Relaxed point defects in KSbCuAgS4 (I-4)

Each is one defect in a periodic cell, named by the atoms that it adds and removes. Nearby atoms may have rearranged, and its site needn't be the most stable one. Unless it was free, the lattice is the bulk crystal's, which may come from another functional.

One S vacancy (Ag6Cu6K6S23Sb6, charge -2), loosely relaxed in r2SCAN:
47
Lattice="-6.5724 0 8.8742 -6.5724 0 -8.8742 -3.2862 -9.8587 -4.4371" pbc="T T T"
K -9.702 -9.712 -13.072
S -8.628 -8.389 -10.287
S -8.606 -4.479 -7.589
S -11.138 -8.645 -7.523
Ag -10.175 -6.374 -7.326
Cu -13.043 -9.77 -6.823
Cu -6.779 -3.374 -6.657
S -5.504 -5.267 -5.902
S -7.753 -1.398 -5.905
S -12.003 -4.997 -5.836
Sb -6.833 -6.867 -4.64
Sb -13.2 -6.518 -4.499
K -9.81 -3.235 -4.521
K -9.767 -9.689 -4.434
Sb -6.273 -0.23 -4.367
K -3.646 -3.285 -4.341
S -7.99 -5.336 -3.165
S -5.208 -7.759 -3.069
S -11.738 -7.694 -3.039
Cu -9.788 -6.544 -2.386
Ag -6.511 -9.837 -2.334
Cu -2.688 -0.447 -2.279
Cu -3.34 -6.607 -2.185
Ag -13.022 -3.547 -2.168
Ag -6.609 -3.36 -2.079
S -4.627 -1.462 -1.892
S -8.769 -8.403 -1.498
S -10.969 -4.74 -1.471
S -8.622 -1.711 -1.409
S -4.531 -4.867 -1.302
S -1.467 -1.982 -1.137
Sb -3.453 -3.018 -0.182
K -6.654 -6.701 -0.115
K -13.217 -6.412 -0.115
Sb -9.919 -9.844 0.006
Sb -9.857 -3.218 -0.015
S -11.464 -8.587 1.315
S -8.343 -4.481 1.295
S -11.394 -2.21 1.484
S -4.752 -2.037 1.64
Cu -6.678 -3.175 2.22
Ag -9.907 -6.47 2.412
Ag -9.957 -0.033 2.414
S -7.818 -7.961 2.902
S -7.959 -1.486 3.147
S -8.172 -5.343 5.727
S -5.075 -1.12 5.831

One K vacancy (Ag6Cu6K5S24Sb6, charge -1), relaxed in r2SCAN:
47
Lattice="-6.5724 0 8.8742 -6.5724 0 -8.8742 -3.2862 -9.8587 -4.4371" pbc="T T T"
S -8.632 -8.356 -10.172
Sb -9.858 -9.857 -8.82
S -11.359 -8.633 -7.424
S -8.406 -4.492 -7.416
Ag -9.834 -6.594 -6.699
Cu -6.512 -3.27 -6.674
Cu -13.216 -9.829 -6.612
S -7.734 -8.028 -5.862
S -12.002 -5.171 -5.905
S -5.312 -5.1 -5.873
S -7.773 -1.513 -5.734
K -9.882 -3.378 -4.462
K -9.845 -9.833 -4.446
Sb -13.209 -6.617 -4.437
Sb -6.486 -6.602 -4.44
S -4.946 -7.885 -3.186
S -11.703 -7.797 -3.028
S -7.969 -5.392 -3.015
S -5.098 -1.209 -2.955
Cu -9.85 -6.6 -2.212
Cu -3.289 -6.601 -2.227
Ag -6.605 -3.276 -2.229
Ag -13.173 -3.201 -2.201
Cu -3.218 -0.048 -2.173
S -8.594 -8.412 -1.456
S -11.05 -4.739 -1.481
S -4.449 -4.701 -1.442
S -8.655 -1.801 -1.402
S -1.92 -1.688 -1.206
K -13.126 -6.502 -0.013
K -6.569 -6.531 -0.018
Sb -9.917 -3.253 -0.012
Sb -3.237 -3.237 0.004
S -11.482 -1.954 1.196
S -11.361 -8.647 1.292
S -8.472 -4.491 1.423
S -4.752 -2.069 1.417
Ag -10.001 -0.009 2.104
Ag -3.141 -0.01 2.132
Cu -6.592 -3.291 2.208
Ag -9.857 -6.705 2.282
S -7.812 -1.44 2.942
S -7.935 -8.167 3.227
K -9.847 -3.249 4.433
Sb -6.576 -0.008 4.377
S -5.087 -1.229 5.735
S -8.03 -5.331 5.865

One Ag vacancy (Ag5Cu6K6S24Sb6, charge -1), loosely relaxed in r2SCAN:
47
Lattice="-6.5724 0 8.8742 -6.5724 0 -8.8742 -3.2862 -9.8587 -4.4371" pbc="T T T"
S -8.668 -8.385 -10.207
Sb -9.906 -9.853 -8.799
K -6.627 -6.571 -8.79
S -11.414 -8.702 -7.411
S -8.331 -4.44 -7.421
Cu -6.501 -3.249 -6.733
S -7.703 -8.095 -5.876
S -12.017 -5.01 -5.875
S -5.324 -5.1 -5.832
S -7.753 -1.468 -5.829
K -9.886 -9.79 -4.529
Sb -6.557 -6.608 -4.467
Sb -13.159 -6.53 -4.498
K -9.836 -3.353 -4.528
K -3.293 -9.855 -4.425
S -11.692 -7.745 -3.067
S -11.712 -1.293 -3.073
S -5.098 -7.79 -3.006
S -8.014 -5.369 -3.047
S -5.119 -1.217 -2.982
Cu -9.903 -0.115 -2.329
Ag -13.195 -9.745 -2.224
Cu -9.837 -6.587 -2.225
Cu -3.304 -6.581 -2.205
Ag -13.165 -3.382 -2.241
Ag -6.563 -3.309 -2.226
Cu -3.23 -0.045 -2.129
S -8.579 -8.367 -1.417
S -11.097 -4.787 -1.408
S -4.471 -4.721 -1.383
S -8.642 -1.881 -1.418
S -2.024 -1.849 -1.42
Sb -9.831 -9.841 -0.043
Sb -9.876 -3.32 -0.002
K -6.502 -6.541 0.061
Sb -3.249 -3.28 0.052
S -11.295 -8.645 1.384
S -8.42 -4.516 1.419
S -11.282 -2.024 1.413
S -4.776 -2.029 1.382
Ag -9.86 -6.596 2.228
Ag -3.246 -0.042 2.186
Cu -6.66 -3.217 2.301
S -7.786 -8.062 3.009
S -7.828 -1.366 2.954
K -9.841 -3.237 4.429
S -8.095 -5.386 5.82

One Cu vacancy (Ag6Cu5K6S24Sb6, charge -1), relaxed in r2SCAN:
47
Lattice="-6.5724 0 8.8742 -6.5724 0 -8.8742 -3.2862 -9.8587 -4.4371" pbc="T T T"
K -9.806 -9.794 -13.23
S -8.526 -8.538 -10.351
S -11.292 -8.632 -7.591
S -8.453 -4.514 -7.511
Cu -13.074 -9.773 -6.682
Ag -9.878 -6.6 -6.715
Cu -6.585 -3.394 -6.678
Cu -6.632 -9.858 -6.613
S -7.832 -7.999 -5.886
S -11.857 -5.118 -5.861
S -7.747 -1.524 -5.89
S -5.359 -5.168 -5.82
K -9.857 -9.837 -4.457
Sb -6.519 -0.044 -4.522
Sb -6.607 -6.615 -4.404
Sb -13.099 -6.515 -4.4
K -9.856 -3.233 -4.434
K -3.328 -3.352 -4.344
S -8.075 -5.348 -3.054
S -5.265 -7.884 -2.982
S -11.661 -7.787 -3.036
S -5.133 -1.213 -3.014
S -11.668 -1.14 -2.984
Ag -13.068 -3.197 -2.453
Cu -9.858 -6.574 -2.216
Ag -6.639 -3.253 -2.023
S -8.689 -8.372 -1.373
S -11.03 -4.754 -1.414
S -4.569 -4.612 -1.449
S -8.658 -1.793 -1.398
S -2.063 -1.738 -1.346
K -6.544 -6.551 -0.076
K -13.187 -6.548 -0.077
Sb -9.893 -9.814 0.046
Sb -9.849 -3.302 0.012
Sb -3.319 -3.252 -0.04
S -11.381 -8.617 1.441
S -8.375 -4.508 1.432
S -11.361 -2.158 1.405
S -4.765 -2.051 1.423
Ag -3.366 -0.038 1.958
Ag -9.862 -6.592 2.227
Cu -6.556 -3.329 2.24
Ag -9.833 -0.168 2.537
S -7.749 -7.971 3.038
S -7.772 -1.512 3.109
S -7.867 -5.229 5.886

One interstitial S atom (Ag6Cu6K6S25Sb6, charge -2), loosely relaxed in r2SCAN:
49
Lattice="-6.5724 0 8.8742 -6.5724 0 -8.8742 -3.2862 -9.8587 -4.4371" pbc="T T T"
S -8.609 -8.309 -10.025
K -6.546 -6.44 -8.678
S -11.435 -9.01 -7.837
Ag -9.954 -7.246 -7.315
S -8.866 -5.165 -7.119
Cu -6.084 -2.97 -6.598
S -8.188 -2.324 -6.614
S -5.266 -4.892 -5.941
S -7.561 -8.106 -5.687
S -12.119 -4.847 -5.745
Sb -6.465 -0.425 -4.681
K -9.914 -9.803 -4.649
Sb -6.47 -6.38 -4.477
Sb -13.141 -6.467 -4.425
K -9.853 -3.375 -4.293
K -3.261 -3.214 -4.142
S -4.639 -7.414 -3.453
S -11.494 -7.623 -3.164
S -7.834 -5.24 -2.859
S -14.518 -5.355 -2.85
S -5.029 -1.043 -2.741
Ag -7.376 -9.822 -2.299
Cu -9.793 -6.298 -2.279
Cu -9.865 -0.124 -2.277
Ag -13.106 -3.247 -2.185
Ag -6.285 -3.16 -2.102
Ag -13.114 -9.389 -2.038
Cu -3.223 -6.399 -2.03
Cu -3.115 -0.13 -1.918
S -8.602 -1.896 -1.477
S -11.119 -4.657 -1.349
S -2.006 -2.058 -1.305
S -8.742 -8.091 -1.242
S -4.448 -4.715 -1.141
Sb -9.908 -9.75 0.012
Sb -9.847 -3.209 0.034
K -6.498 -6.511 0.184
Sb -3.161 -3.357 0.42
S -11.114 -1.681 1.334
S -5.034 -2.136 1.357
S -11.359 -8.648 1.512
S -8.539 -4.518 1.488
S -1.696 -0.277 2
Cu -6.906 -3.19 2.338
Ag -9.886 -6.664 2.46
S -7.639 -7.987 2.955
S -7.92 -1.268 3.008
K -9.764 -9.852 4.062
S -5.136 -1.206 5.778

One interstitial S atom (Ag6Cu6K6S25Sb6, charge -1, atomic moments summing to 0.8 μB), loosely relaxed in r2SCAN:
49
Lattice="-6.5724 0 8.8742 -6.5724 0 -8.8742 -3.2862 -9.8587 -4.4371" pbc="T T T"
S -8.612 -8.333 -10.067
K -6.539 -6.471 -8.727
S -11.442 -8.972 -7.791
Ag -9.987 -7.168 -7.315
S -8.833 -5.139 -7.231
S -8.236 -0.33 -6.743
Cu -6.054 -3.041 -6.646
S -8.154 -2.392 -6.612
S -5.256 -4.952 -5.956
S -7.643 -8.089 -5.72
S -12.084 -4.852 -5.737
K -9.96 -9.799 -4.646
Sb -6.501 -0.359 -4.647
Sb -6.481 -6.417 -4.48
Sb -13.117 -6.468 -4.415
K -9.856 -3.332 -4.288
K -3.251 -3.249 -4.172
S -4.713 -7.467 -3.394
S -11.513 -7.646 -3.126
S -14.517 -5.363 -2.856
S -7.886 -5.276 -2.912
S -5.012 -1.077 -2.764
Ag -7.355 -9.818 -2.293
Cu -9.828 -6.32 -2.234
Ag -13.13 -3.246 -2.215
Cu -9.88 -0.101 -2.246
Ag -13.106 -9.43 -2.068
Ag -6.339 -3.188 -2.087
Cu -3.207 -6.457 -2.042
Cu -3.136 -0.095 -1.965
S -8.612 -1.894 -1.487
S -11.127 -4.649 -1.341
S -2.008 -1.97 -1.303
S -8.742 -8.112 -1.208
S -4.438 -4.703 -1.242
Sb -9.829 -3.22 0.034
Sb -9.904 -9.751 0.062
K -6.49 -6.479 0.148
Sb -3.2 -3.359 0.344
S -5.025 -2.107 1.323
S -11.097 -1.697 1.332
S -8.488 -4.487 1.497
S -11.33 -8.602 1.554
Ag -9.821 -6.609 2.437
Cu -6.853 -3.169 2.383
S -7.632 -7.966 2.962
S -7.903 -1.268 3.064
K -9.746 -9.8 4.14
S -5.148 -1.204 5.828

One interstitial K atom (Ag6Cu6K7S24Sb6, charge +1), loosely relaxed in r2SCAN:
49
Lattice="-6.5724 0 8.8742 -6.5724 0 -8.8742 -3.2862 -9.8587 -4.4371" pbc="T T T"
S -8.582 -8.432 -10.275
S -11.254 -8.647 -7.502
S -8.367 -4.585 -7.248
Ag -10.001 -6.53 -6.842
Cu -13.146 -9.833 -6.558
Cu -6.244 -3.362 -6.48
S -11.967 -4.97 -5.875
S -5.237 -5.224 -5.803
S -7.756 -8.073 -5.63
S -7.504 -1.767 -5.522
K -16.269 -9.727 -4.473
Sb -13.167 -6.466 -4.486
K -10.056 -9.85 -4.41
Sb -6.534 -6.538 -4.305
K -9.863 -3.405 -4.293
Sb -6.385 -0.062 -4.344
S -11.7 -7.674 -3.103
S -5.069 -7.836 -2.953
S -7.961 -5.332 -2.85
S -5.016 -1.227 -2.796
Ag -6.514 -3.282 -2.287
Cu -3.107 -0.215 -2.253
Ag -13.103 -9.767 -2.196
Cu -3.238 -6.599 -2.198
Cu -10.022 -6.382 -2.18
Ag -13.168 -3.237 -2.224
S -8.658 -1.814 -1.506
S -4.396 -4.743 -1.391
S -11.17 -4.615 -1.411
S -8.861 -8.068 -1.232
S -1.894 -1.866 -1.163
K -6.524 -9.837 -0.967
Sb -9.962 -9.729 0.031
K -13.137 -6.536 -0.005
Sb -9.881 -3.195 -0.021
K -6.535 -6.396 0.074
Sb -3.192 -3.4 0.133
Ag -3.553 -0.03 0.336
S -8.44 -4.409 1.405
S -11.303 -1.972 1.396
S -4.693 -2.046 1.426
S -11.418 -8.621 1.514
Cu -6.657 -3.184 2.227
Ag -9.777 -6.555 2.265
S -7.715 -7.941 2.892
S -7.805 -1.342 2.988
K -9.85 -3.213 4.389
S -8.084 -5.318 5.823
S -5.122 -1.123 5.771

One interstitial Ag atom (Ag7Cu6K6S24Sb6, charge +1), loosely relaxed in r2SCAN:
49
Lattice="-6.5724 0 8.8742 -6.5724 0 -8.8742 -3.2862 -9.8587 -4.4371" pbc="T T T"
S -8.515 -8.469 -10.275
K -6.593 -6.532 -8.835
S -11.192 -8.641 -7.477
S -8.392 -4.53 -7.252
Ag -10.066 -6.463 -6.974
Cu -13.11 -9.857 -6.754
Cu -6.328 -3.411 -6.594
S -5.263 -5.279 -5.907
S -11.949 -4.975 -5.895
S -7.65 -8.328 -5.446
S -7.461 -1.81 -5.389
Sb -13.098 -6.513 -4.536
K -9.889 -3.375 -4.385
Sb -6.49 -6.587 -4.34
Sb -6.289 -0.047 -4.249
Ag -7.742 -9.437 -3.095
S -11.642 -7.747 -3.145
S -4.837 -7.683 -2.986
S -7.957 -5.362 -2.939
S -4.908 -1.27 -2.762
Ag -6.461 -3.337 -2.273
Ag -13.092 -9.822 -2.22
Cu -9.942 -6.467 -2.209
Ag -13.116 -3.236 -2.239
Cu -3.017 -6.538 -2.108
Cu -3.041 -0.133 -1.984
S -8.744 -1.947 -1.668
S -11.17 -4.742 -1.428
S -4.312 -4.734 -1.343
S -8.735 -8.146 -1.226
S -1.821 -1.838 -1.112
K -6.935 -0.141 -0.235
Sb -9.899 -3.272 -0.087
Sb -9.919 -9.828 -0.021
K -6.463 -6.504 -0.022
Sb -3.201 -3.283 0.148
S -8.434 -4.486 1.311
S -11.336 -2.024 1.316
S -11.366 -8.647 1.416
S -4.793 -2.053 1.431
Ag -9.771 -6.624 2.104
Cu -6.695 -3.259 2.167
Ag -1.923 -0.061 2.238
S -7.626 -7.934 2.782
S -7.8 -1.392 2.917
K -9.583 -9.683 4.207
K -9.859 -3.28 4.327
S -5.1 -1.18 5.743
S -7.977 -5.307 5.773

One interstitial Cu atom (Ag6Cu7K6S24Sb6, charge +1), relaxed in r2SCAN:
49
Lattice="-6.5724 0 8.8742 -6.5724 0 -8.8742 -3.2862 -9.8587 -4.4371" pbc="T T T"
Cu -9.061 -6.42 -10.794
S -8.39 -8.471 -10.305
S -11.348 -8.458 -7.832
S -8.328 -4.55 -7.383
Cu -13.116 -9.684 -6.764
Ag -9.748 -6.664 -6.758
Cu -6.478 -3.368 -6.537
S -11.861 -5.209 -5.99
S -7.763 -1.53 -5.875
S -7.798 -8.08 -5.772
S -5.326 -5.187 -5.712
K -3.361 -9.852 -4.517
Sb -13.064 -6.562 -4.483
K -9.922 -3.325 -4.509
Sb -6.52 -0.054 -4.543
K -3.363 -3.218 -4.377
K -9.859 -9.844 -4.326
Sb -6.6 -6.637 -4.317
S -11.686 -7.765 -2.994
S -8.03 -5.319 -2.95
S -5.406 -8.156 -2.893
S -5.238 -1.217 -2.912
Ag -6.946 -3.1 -2.562
Ag -13.008 -3.113 -2.272
Cu -9.913 -6.536 -2.154
Cu -3.328 -0.087 -2.092
S -2.13 -1.962 -1.454
S -8.734 -8.363 -1.381
S -4.342 -5.142 -1.408
S -11.026 -4.655 -1.419
S -8.701 -1.611 -1.367
Cu -4.55 -7.363 -0.979
Sb -9.908 -9.848 0.025
Sb -3.249 -3.489 -0.014
Sb -9.907 -3.148 0.021
K -12.955 -6.54 0.104
K -7.023 -6.33 0.13
S -4.86 -2.278 1.257
S -11.45 -2.01 1.397
S -11.363 -8.73 1.527
S -8.621 -4.356 1.617
Ag -3.626 -0.259 1.968
Cu -6.626 -3.423 2.246
Ag -9.698 -0.128 2.237
Ag -9.923 -6.632 2.353
S -7.813 -7.979 3.025
S -7.73 -1.532 3.051
S -7.823 -5.106 5.702
S -5.032 -1.142 5.764

One interstitial Sb atom (Ag6Cu6K6S24Sb7, charge +3), loosely relaxed in r2SCAN:
49
Lattice="-6.5724 0 8.8742 -6.5724 0 -8.8742 -3.2862 -9.8587 -4.4371" pbc="T T T"
S -8.554 -8.439 -10.269
S -11.28 -8.556 -7.597
S -8.317 -4.643 -7.326
Cu -13.091 -9.74 -6.874
Ag -9.779 -6.661 -6.604
Cu -6.455 -3.475 -6.621
S -11.92 -5.143 -5.952
S -5.307 -5.238 -5.705
S -7.784 -8.175 -5.637
S -7.683 -1.622 -5.604
Sb -13.151 -6.565 -4.511
K -3.342 -3.181 -4.458
K -16.28 -9.768 -4.392
K -9.827 -3.586 -4.393
Sb -6.62 -6.583 -4.284
Sb -6.384 -0.056 -4.347
S -11.705 -7.72 -3.044
S -5.22 -7.97 -2.894
S -7.979 -5.361 -2.789
S -5.093 -1.23 -2.763
Cu -10.011 -6.405 -2.228
Ag -6.651 -3.238 -2.227
Cu -3.153 -6.61 -2.065
Cu -3.187 -0.151 -2.084
Ag -13.413 -3.685 -1.906
S -4.424 -4.79 -1.469
S -8.743 -1.79 -1.463
S -11.202 -4.658 -1.386
S -8.788 -8.175 -1.283
S -1.921 -1.905 -1.189
Sb -6.562 -9.77 -0.901
Sb -9.99 -9.799 -0.013
Sb -9.976 -3.187 0.013
K -13.007 -6.72 0.139
K -6.599 -6.311 0.109
Sb -3.197 -3.481 0.07
K -6.748 -0.079 0.088
Ag -3.378 -0.078 0.676
S -8.529 -4.402 1.446
S -4.672 -2.142 1.434
S -11.417 -2.045 1.491
S -11.238 -8.767 1.67
Cu -6.633 -3.34 2.201
Ag -9.809 -0.028 2.314
Ag -9.806 -6.511 2.354
S -7.77 -8.016 2.918
S -7.761 -1.455 2.96
S -4.822 -1.148 5.374
S -8.19 -5.397 5.641

One interstitial Sb atom (Ag6Cu6K6S24Sb7, charge +2, atomic moments summing to 0.6 μB), relaxed in r2SCAN:
49
Lattice="-6.5724 0 8.8742 -6.5724 0 -8.8742 -3.2862 -9.8587 -4.4371" pbc="T T T"
S -8.505 -8.414 -10.149
Sb -9.662 -9.854 -8.671
S -11.141 -8.565 -7.317
S -8.336 -4.599 -7.296
Cu -13.071 -9.72 -6.785
Ag -9.755 -6.582 -6.696
Cu -6.472 -3.4 -6.589
S -11.985 -5.104 -5.849
S -5.317 -5.196 -5.724
S -7.66 -8.215 -5.6
S -7.659 -1.484 -5.609
Sb -13.195 -6.582 -4.472
K -9.787 -3.536 -4.447
K -16.338 -9.776 -4.339
Sb -6.556 -6.584 -4.256
S -11.758 -7.721 -2.984
S -5.065 -7.838 -2.816
S -7.984 -5.36 -2.823
S -5.038 -1.304 -2.796
Cu -10.05 -6.393 -2.221
Ag -6.632 -3.27 -2.185
Cu -3.131 -0.252 -2.158
Cu -3.183 -6.683 -2.1
Ag -13.435 -3.67 -1.915
S -4.423 -4.833 -1.453
S -8.72 -1.796 -1.462
S -11.223 -4.629 -1.441
Sb -6.483 -9.636 -1.251
S -8.812 -8.065 -1.262
S -1.926 -1.938 -1.116
Sb -9.873 -9.814 -0.052
Sb -9.954 -3.204 -0.016
K -6.806 -0.003 0.041
Sb -3.273 -3.505 0.089
K -12.963 -6.672 0.201
K -6.513 -6.403 0.208
Ag -3.645 -0.194 0.487
S -4.889 -2.295 1.329
S -8.575 -4.506 1.414
S -11.388 -2.044 1.474
S -11.217 -8.831 1.622
Cu -6.762 -3.405 2.224
Ag -9.87 -6.602 2.285
Ag -9.839 -0.026 2.338
S -7.755 -1.418 2.924
S -7.789 -8.043 2.954
K -9.877 -3.198 4.343
S -4.713 -1.092 5.298
S -8.221 -5.402 5.674

S in place of one K atom (Ag6Cu6K5S25Sb6, charge +1), loosely relaxed in r2SCAN:
48
Lattice="-6.5724 0 8.8742 -6.5724 0 -8.8742 -3.2862 -9.8587 -4.4371" pbc="T T T"
S -8.502 -8.369 -9.917
Sb -9.976 -9.857 -8.788
S -11.436 -8.583 -7.4
S -8.516 -4.451 -7.442
Ag -9.824 -6.614 -6.733
Cu -6.713 -3.129 -6.74
Cu -13.229 -9.846 -6.567
S -7.73 -8.005 -5.961
S -12.037 -5.285 -5.904
S -5.472 -4.894 -5.947
S -7.928 -1.388 -5.833
Sb -6.368 -6.617 -4.585
K -9.838 -9.758 -4.486
K -9.834 -3.56 -4.439
K -3.296 -3.322 -4.371
Sb -13.072 -6.59 -4.233
S -4.047 -7.788 -3.579
S -11.578 -1.267 -3.211
S -7.83 -5.518 -2.995
S -5.246 -1.291 -2.978
S -11.649 -7.845 -2.856
S -14.385 -5.178 -2.883
Ag -6.799 -3.285 -2.425
Cu -9.728 -6.64 -2.185
Ag -13.127 -3.009 -2.177
Cu -3.37 -0.069 -2.181
Cu -2.885 -6.559 -2.039
S -4.419 -4.895 -1.531
S -10.944 -4.772 -1.484
S -8.547 -8.474 -1.428
S -8.664 -1.766 -1.302
S -2.073 -1.723 -1.274
Sb -3.355 -3.333 -0.098
K -6.626 -6.458 -0.006
Sb -9.93 -3.263 0.019
K -13.084 -6.375 0.064
S -5.022 -2.242 1.192
S -11.52 -1.983 1.234
S -11.365 -8.67 1.307
S -8.563 -4.538 1.5
Ag -10.189 -6.502 1.837
Cu -6.664 -3.43 2.245
Ag -10.023 -0.132 2.329
Ag -3.628 -0.545 2.509
S -7.817 -1.504 2.98
S -7.981 -8.143 3.181
S -9.433 -9.109 4.362
Sb -6.587 -0.045 4.384

S in place of one K atom (Ag6Cu6K5S25Sb6, charge -1), loosely relaxed in r2SCAN:
48
Lattice="-6.5724 0 8.8742 -6.5724 0 -8.8742 -3.2862 -9.8587 -4.4371" pbc="T T T"
S -8.469 -8.382 -10.132
K -6.603 -6.341 -8.822
S -8.524 -4.406 -7.464
S -11.244 -8.674 -7.394
Cu -6.612 -3.217 -6.852
Ag -9.964 -6.474 -6.81
Cu -6.596 -9.676 -6.564
S -5.322 -5.021 -5.965
S -7.832 -7.809 -5.894
S -11.929 -5.083 -5.764
S -7.722 -1.433 -5.818
K -9.777 -9.841 -4.511
Sb -6.517 -6.435 -4.509
K -9.724 -3.327 -4.48
S -4.015 -9.036 -4.371
Sb -13.075 -6.655 -4.416
K -3.283 -3.351 -4.427
Sb -6.471 -0.034 -4.376
S -4.847 -7.706 -3.051
S -11.656 -7.883 -2.982
S -7.958 -5.399 -2.96
S -4.948 -1.212 -2.913
Ag -12.748 -3.483 -2.622
Cu -9.724 -6.784 -2.307
Cu -3.048 -6.606 -2.113
Cu -9.81 -0.059 -2.124
Ag -6.398 -3.31 -1.988
S -8.487 -8.572 -1.485
S -10.913 -4.92 -1.457
S -8.595 -1.899 -1.426
S -4.55 -5.043 -1.312
Sb -3.247 -3.266 -0.282
S -2.147 -0.579 -0.308
Sb -9.902 -3.325 -0.03
K -6.687 -6.653 0.202
S -11.524 -1.975 1.036
S -11.441 -8.624 1.055
S -4.979 -2.347 1.156
S -8.596 -4.589 1.512
Cu -6.699 -3.491 2.109
Ag -3.443 -0.475 2.094
Ag -9.99 -6.881 2.249
Ag -9.99 -0.173 2.163
S -7.834 -1.543 2.908
S -7.749 -8.101 3.057
Sb -6.6 -0.09 4.312
S -5.152 -1.262 5.806
S -7.93 -5.318 5.869

S in place of one Ag atom (Ag5Cu6K6S25Sb6, charge +1), loosely relaxed in r2SCAN:
48
Lattice="-6.5724 0 8.8742 -6.5724 0 -8.8742 -3.2862 -9.8587 -4.4371" pbc="T T T"
S -8.644 -8.438 -10.299
S -8.2 -4.349 -7.359
S -10.872 -8.477 -7.085
S -9.344 -7.116 -6.956
Cu -6.447 -3.084 -6.696
S -7.71 -8.028 -6.001
S -5.353 -5.05 -5.866
S -12.104 -5.026 -5.919
S -7.827 -1.423 -5.76
Sb -13.185 -6.566 -4.528
K -9.94 -3.355 -4.529
K -3.386 -9.793 -4.37
Sb -6.585 -6.415 -4.371
Sb -6.484 -0.051 -4.399
K -9.769 -9.849 -4.315
S -11.653 -7.714 -3.117
S -8.076 -5.262 -2.971
S -5.068 -1.298 -2.951
S -5.247 -7.775 -2.946
Cu -3.124 -0.252 -2.431
Ag -13.102 -9.699 -2.348
Ag -13.312 -3.481 -2.302
Cu -3.364 -6.672 -2.176
Cu -9.863 -6.535 -2.151
Ag -6.5 -3.353 -2.229
Cu -10.355 -0.263 -1.889
S -11.091 -4.666 -1.523
S -8.648 -1.66 -1.387
S -8.652 -8.326 -1.322
S -4.459 -4.818 -1.266
S -2.015 -1.9 -1.343
K -13.162 -6.505 -0.111
Sb -9.896 -3.213 -0.075
Sb -9.917 -9.846 0
Sb -3.236 -3.331 0.113
K -6.49 -6.657 0.192
S -8.421 -4.465 1.275
S -11.386 -8.609 1.392
S -11.259 -1.928 1.402
S -4.736 -2.101 1.482
Ag -9.87 -6.486 2.224
Ag -3.374 -0.029 2.202
Cu -6.734 -3.222 2.267
S -7.842 -8.079 2.934
S -7.853 -1.367 2.945
K -9.801 -3.292 4.378
S -8.162 -5.483 5.786
S -5.306 -1.401 5.803

S in place of one Cu atom (Ag6Cu5K6S25Sb6, charge +1), loosely relaxed in r2SCAN:
48
Lattice="-6.5724 0 8.8742 -6.5724 0 -8.8742 -3.2862 -9.8587 -4.4371" pbc="T T T"
S -8.768 -8.562 -10.566
S -8.447 -4.52 -7.685
S -11.305 -8.627 -7.448
Cu -6.662 -3.266 -6.786
Ag -9.737 -6.608 -6.707
Cu -6.5 -9.796 -6.649
Cu -13.189 -9.646 -6.563
S -11.802 -5.226 -5.872
S -5.386 -4.993 -5.947
S -7.882 -1.497 -5.912
S -7.692 -7.978 -5.843
Sb -6.534 -6.433 -4.468
K -9.752 -9.747 -4.446
Sb -13.101 -6.509 -4.353
K -9.822 -3.373 -4.417
K -3.275 -3.35 -4.366
Sb -6.655 -0.105 -4.42
S -4.99 -1.093 -3.114
S -11.699 -7.846 -2.959
S -8.017 -5.379 -2.985
S -11.567 -1.15 -3.044
S -14.332 -5.122 -2.936
S -5.326 -7.963 -2.748
Ag -12.788 -3.24 -2.501
Cu -9.795 -6.634 -2.253
S -3.663 -7.103 -1.867
Ag -6.694 -2.87 -1.9
S -4.862 -4.472 -1.569
S -2.124 -1.815 -1.514
S -8.603 -8.426 -1.372
S -10.933 -4.814 -1.349
S -8.724 -1.658 -1.277
K -13.182 -6.632 -0.154
Sb -3.397 -3.268 -0.155
K -0.1 -0.014 -0.082
K -6.598 -6.512 0.084
Sb -9.829 -3.295 0.065
S -4.833 -2.125 1.348
S -11.271 -8.577 1.41
S -11.368 -2.03 1.378
S -8.406 -4.464 1.557
Ag -9.538 -0.247 1.89
Ag -9.91 -6.51 2.126
Cu -6.479 -3.433 2.275
Ag -3.504 -0.294 2.521
S -7.685 -1.588 3.108
S -7.862 -7.931 3.168
Sb -6.562 -0.013 4.46

S in place of one Sb atom (Ag6Cu6K6S25Sb5, charge +1), loosely relaxed in r2SCAN:
48
Lattice="-6.5724 0 8.8742 -6.5724 0 -8.8742 -3.2862 -9.8587 -4.4371" pbc="T T T"
S -8.859 -8.488 -10.102
S -9.884 -9.84 -8.894
K -6.674 -6.56 -8.87
S -11.26 -8.882 -7.681
S -8.287 -4.288 -7.479
Cu -6.671 -9.793 -6.791
Cu -6.506 -3.147 -6.597
Ag -9.909 -6.61 -6.404
S -7.859 -7.967 -5.883
S -11.867 -5.156 -5.789
S -5.385 -5.067 -5.85
S -7.598 -1.318 -5.694
K -9.774 -3.243 -4.462
K -9.848 -9.843 -4.358
Sb -13.143 -6.677 -4.445
Sb -6.61 -6.529 -4.447
K -3.334 -3.273 -4.404
S -5.227 -1.002 -3.241
S -5.141 -7.831 -3.109
S -8.06 -5.373 -2.982
S -11.719 -1.309 -2.987
S -11.729 -7.821 -2.913
Ag -6.553 -9.85 -2.29
Ag -13.245 -3.393 -2.328
Cu -9.797 -0.151 -2.302
Cu -3.352 -6.646 -2.168
Cu -9.864 -6.572 -2.076
Ag -6.508 -3.291 -2.127
S -2.192 -1.748 -1.572
S -8.633 -8.399 -1.37
S -11.097 -4.742 -1.364
S -4.495 -4.706 -1.391
S -8.541 -1.886 -1.388
K -6.514 -6.594 0.002
Sb -9.838 -3.3 0.025
Sb -3.265 -3.2 -0.022
S -11.318 -8.595 1.396
S -8.382 -4.533 1.447
S -11.263 -1.983 1.398
S -4.713 -2.039 1.46
Ag -9.907 -6.537 1.985
Ag -9.822 -0.009 2.14
Cu -6.512 -3.32 2.293
S -7.616 -8.139 2.876
S -7.756 -1.519 3.084
Sb -6.558 -0.021 4.468
S -8.122 -5.491 5.81
K -6.563 -0.001 8.725
